Relaxed structures: LaMn on amorphous SiO2

The learned potential PET-MAD made the oxide and the electrode by melting and quenching. DFT then relaxed the atoms toward forces of 0.1 eV/Å.

A periodic stack of oxide and electrode (La25Mn25O68Si34), relaxed in r2SCAN:
152
Lattice="10.5 0 0 0 10.5 0 0 0 27.2397" pbc="T T T"
O 7.122 7.467 0.101
O 5.664 5.201 0.244
Si 3.641 8.304 0.465
Si 5.429 3.665 0.7
O 6.903 3.042 0.947
O 9.537 3.828 0.882
Si 0.425 4.679 0.969
Si 6.117 6.571 0.991
O 4.778 7.444 1.23
O 7.584 9.842 1.2
O 1.732 3.772 1.288
O 3.115 9.407 1.514
Si 8.336 3.099 1.708
O 4.383 3.621 1.948
O 2.746 1.481 1.98
O 8.801 1.583 1.974
Si 2.865 3.076 2.208
O 0.228 5.77 2.151
O 6.905 6.165 2.348
Si 8.319 0.109 2.411
Si 2.895 0.017 2.652
O 9.604 9.739 2.821
O 8.053 3.879 3.105
O 1.601 10.101 3.503
Si 7.585 5.356 3.579
O 4.112 0.129 3.729
O 7.326 0.25 3.683
Si 0.019 6.237 3.683
O 2.584 3.444 3.759
O 0.464 7.767 3.844
Si 0.242 9.347 3.887
O 8.947 6.086 4.1
O 5.146 7.538 4.384
O 1.046 5.416 4.636
O 6.433 5.221 4.736
Si 2.342 4.515 4.938
O 0.381 1.825 4.971
O 3.722 5.341 5.211
Si 5.156 6.103 5.214
Si 7.101 0.263 5.28
Si 4.213 0.383 5.324
O 10.296 9.787 5.395
O 5.694 1.069 5.605
Si 5.441 8.375 5.787
O 6.839 9.217 5.773
O 2.982 1.253 5.889
Si 10.023 0.788 5.962
O 8.393 0.96 6.025
Si 1.579 2.044 6.106
O 4.246 9.438 6.095
O 1.977 3.617 6.268
O 5.392 6.952 6.652
O 0.574 1.26 7.224
La 5.621 2.501 8.459
La 3.364 5.282 8.841
La 10.445 8.158 9.391
La 9.253 4.319 9.558
La 7.805 10.463 9.664
La 1.074 1.33 9.921
La 3.656 9.554 9.863
Mn 3.753 2.566 10.697
La 6.342 6.678 10.72
Mn 1.296 6.134 10.797
Mn 5.435 1.206 10.937
Mn 5.412 3.896 10.94
Mn 1.917 3.949 10.98
Mn 9.211 2.116 11.338
Mn 7.133 2.483 11.27
Mn 3.215 7.082 11.257
Mn 8.748 8.062 11.335
Mn 9.469 10.177 11.485
Mn 3.671 5.036 11.611
Mn 9.98 6.238 11.696
Mn 10.485 3.926 11.905
Mn 3.799 0.162 12.196
Mn 3.899 8.552 12.637
La 1.165 9.057 12.933
La 6.452 9.636 13.038
La 1.777 2.202 13.336
La 8.238 4.534 13.315
La 5.176 2.681 13.68
La 8.759 1.126 13.891
La 1.683 5.894 13.936
La 4.903 6.027 14.078
La 8.704 7.488 14.153
Mn 3.739 0.09 14.432
Mn 3.821 8.614 14.85
Mn 7.182 4.185 15.841
Mn 2.721 1.517 15.877
Mn 3.418 3.518 15.906
La 10.496 3.539 16.265
Mn 9.117 5.287 16.319
Mn 2.972 7.57 16.537
La 5.679 1.231 16.636
Mn 5.37 4.305 16.715
Mn 2.887 5.447 16.765
La 6.124 7.558 16.795
La 2.129 9.916 17.01
La 10.373 6.814 17.401
Mn 4.564 5.884 18.051
La 3.172 3.159 18.572
La 7.488 4.571 18.803
O 9.174 6.201 19.611
La 3.35 6.971 19.587
Si 0.602 9.042 20.009
O 1.18 2.284 20.647
O 0.85 7.431 20.695
O 1.892 10.11 20.667
Si 10.158 6.293 20.851
O 0.545 4.899 20.976
O 9.865 9.39 21.105
Si 1.724 0.964 21.531
O 9.356 2.971 21.619
Si 0.402 3.418 21.563
O 6.825 2.827 22.191
O 9.28 6.436 22.236
O 2.974 1.705 22.329
O 8.428 0.564 22.412
Si 8.294 2.143 22.517
Si 9.781 10.165 22.498
O 0.568 0.656 22.647
O 3.91 7.017 22.553
O 6.74 7.357 22.672
O 3.5 4.411 22.939
O 1.103 3.393 23.041
Si 8.022 6.495 23.232
Si 2.667 3.026 23.268
Si 5.295 7.484 23.385
O 7.372 5.069 23.58
Si 6.925 3.55 23.688
Si 3.611 5.829 23.722
O 9.725 9.288 23.84
O 5.143 8.968 23.971
O 8.251 2.654 24.089
O 5.01 6.276 24.488
O 5.623 3.304 24.569
O 8.54 7.123 24.632
O 3.067 2.67 24.791
O 2.422 5.954 24.804
O 4.846 0.793 25.076
Si 9.626 8.249 25.057
Si 4.562 2.345 25.324
O 0.58 7.638 25.35
Si 5.22 9.766 25.374
Si 1.564 6.577 26.046
O 6.705 9.71 25.98
O 9.122 8.929 26.442
O 4.199 9.089 26.413
O 0.71 5.423 26.799
O 4.666 2.739 26.868
Si 7.637 8.98 27.075
O 2.48 7.308 27.168

A periodic stack of oxide and electrode (La25Mn25O68Si34), relaxed in r2SCAN:
152
Lattice="10.5 0 0 0 10.5 0 0 0 27.2982" pbc="T T T"
O 4.503 1.466 0.09
Si 8.962 7.495 1.039
O 7.571 8.332 0.953
Si 6.108 8.959 1.193
O 2.521 0.342 1.285
Si 5.202 1.425 1.545
O 6.055 0.044 1.658
O 9.985 8.568 1.653
O 5.84 2.914 1.905
O 9.169 6.181 2.014
O 5.543 7.969 2.306
O 0.336 0.314 2.434
Si 1.885 0.71 2.737
O 4.065 1.687 2.769
O 1.244 5.843 2.754
O 3.59 4.409 2.886
Si 9.945 9.586 2.876
Si 4.672 3.218 3.06
Si 10.184 5.56 3.163
O 10.076 3.947 3.318
O 1.532 2.15 3.445
O 8.495 10.165 3.368
Si 2.649 5.608 3.543
O 3.487 6.99 3.459
Si 4.995 7.48 3.698
O 2.521 10.166 3.834
Si 0.236 2.782 4.247
O 0.069 8.868 4.195
O 5.86 6.283 4.4
O 5.391 3.321 4.49
O 9.449 1.815 4.589
O 9.816 6.145 4.632
Si 8.419 0.563 4.733
O 5.181 8.731 4.717
O 6.854 0.855 5.043
O 2.324 5.353 5.09
Si 2.769 10.204 5.423
O 4.008 0.78 5.605
O 0.903 3.269 5.654
Si 10.435 9.296 5.745
Si 6.339 6.266 5.96
O 9.063 10.159 5.958
Si 5.596 0.811 6.094
Si 5.187 3.544 6.074
O 7.818 6.862 6.122
O 1.242 10.255 6.107
Si 9.421 6.499 6.165
Si 4.906 8.673 6.327
O 3.636 3.673 6.442
Si 2.052 4.337 6.395
O 3.293 8.931 6.35
O 6.158 4.765 6.533
O 10.26 7.904 6.573
O 5.711 2.222 6.892
O 5.354 7.227 6.856
O 5.733 9.929 6.963
O 9.656 5.478 7.357
La 0.043 2.924 8.521
La 1.047 6.383 8.915
La 2.101 10.095 8.964
La 3.759 3.289 9.254
La 8.575 9.437 9.262
La 7.947 5.502 9.537
La 7.4 2.304 10.633
Mn 10.439 0.279 10.738
La 4.232 6.489 10.752
Mn 0.051 8.644 10.796
Mn 10.178 4.587 10.953
Mn 2.204 1.683 11.06
Mn 0.074 2.475 11.154
Mn 2.291 8.331 11.202
Mn 9.977 6.614 11.344
Mn 1.888 4.385 11.453
La 4.693 0.136 11.591
Mn 5.771 3.534 11.568
Mn 3.508 3.046 12.043
Mn 1.543 6.391 11.958
Mn 1.831 10.306 12.019
La 7.112 7.265 12.816
La 8.254 10.467 13.003
Mn 6.045 2.373 13.403
La 8.468 4.208 13.431
La 0.713 1.93 13.693
La 0.25 8.492 13.783
La 4.383 4.906 13.887
La 3.665 8.491 14.199
Mn 6.085 0.537 14.778
La 1.145 5.225 14.781
La 3.823 1.485 15.154
Mn 8.148 7.658 15.239
Mn 6.52 3.207 15.343
Mn 8.005 1.569 15.402
Mn 7.063 5.474 15.619
Mn 6.506 9.008 15.636
Mn 5.624 6.969 15.816
Mn 8.54 9.961 15.818
Mn 10.329 7.699 16
Mn 9.254 5.84 16.457
Mn 1.986 7.838 16.49
Mn 3.697 6.503 16.764
La 9.058 3.723 17.152
La 0.325 10.258 17.218
La 4.712 4.578 17.479
La 6.865 0.773 17.846
La 4.266 8.837 17.971
La 7.785 7.59 18.053
La 1.147 6.554 18.422
O 7.093 9.79 19.817
Si 10.24 8.877 20.094
O 10.338 0.001 20.554
O 6.462 7.451 20.702
O 1.173 8.307 20.855
Si 7.402 8.83 21.037
O 8.96 8.331 21.061
O 2.217 5.99 21.329
O 3.87 7.949 21.295
O 4.76 5.43 21.358
Si 5.196 6.995 21.593
Si 2.301 7.589 21.705
O 0.529 2.159 21.788
O 2.806 3.531 21.937
Si 0.029 0.629 22.009
Si 3.336 5.045 22.062
O 6.978 9.259 22.56
Si 1.434 3.115 22.715
O 9.262 0.472 23.081
O 1.009 10.295 23.071
O 0.608 4.453 23.159
O 5.62 7.148 23.154
O 2.138 7.702 23.319
O 3.461 5.485 23.63
Si 6.416 8.402 23.812
O 1.828 2.351 24.081
Si 10.288 10.276 24.192
O 9.541 6.055 24.541
Si 2.699 6.674 24.455
Si 0.282 5.01 24.662
O 5.351 9.283 24.662
O 7.568 7.822 24.8
O 9.952 8.811 24.79
O 1.505 5.917 25.245
Si 9.095 7.478 25.216
O 0.032 0.876 25.377
Si 0.954 2.225 25.441
O 3.579 7.514 25.516
O 0.131 3.645 25.581
Si 4.307 8.928 25.851
O 3.194 10.1 26.086
O 2.013 1.989 26.632
O 9.295 7.173 26.797
Si 3.023 0.835 27.133
O 5.177 8.79 27.198
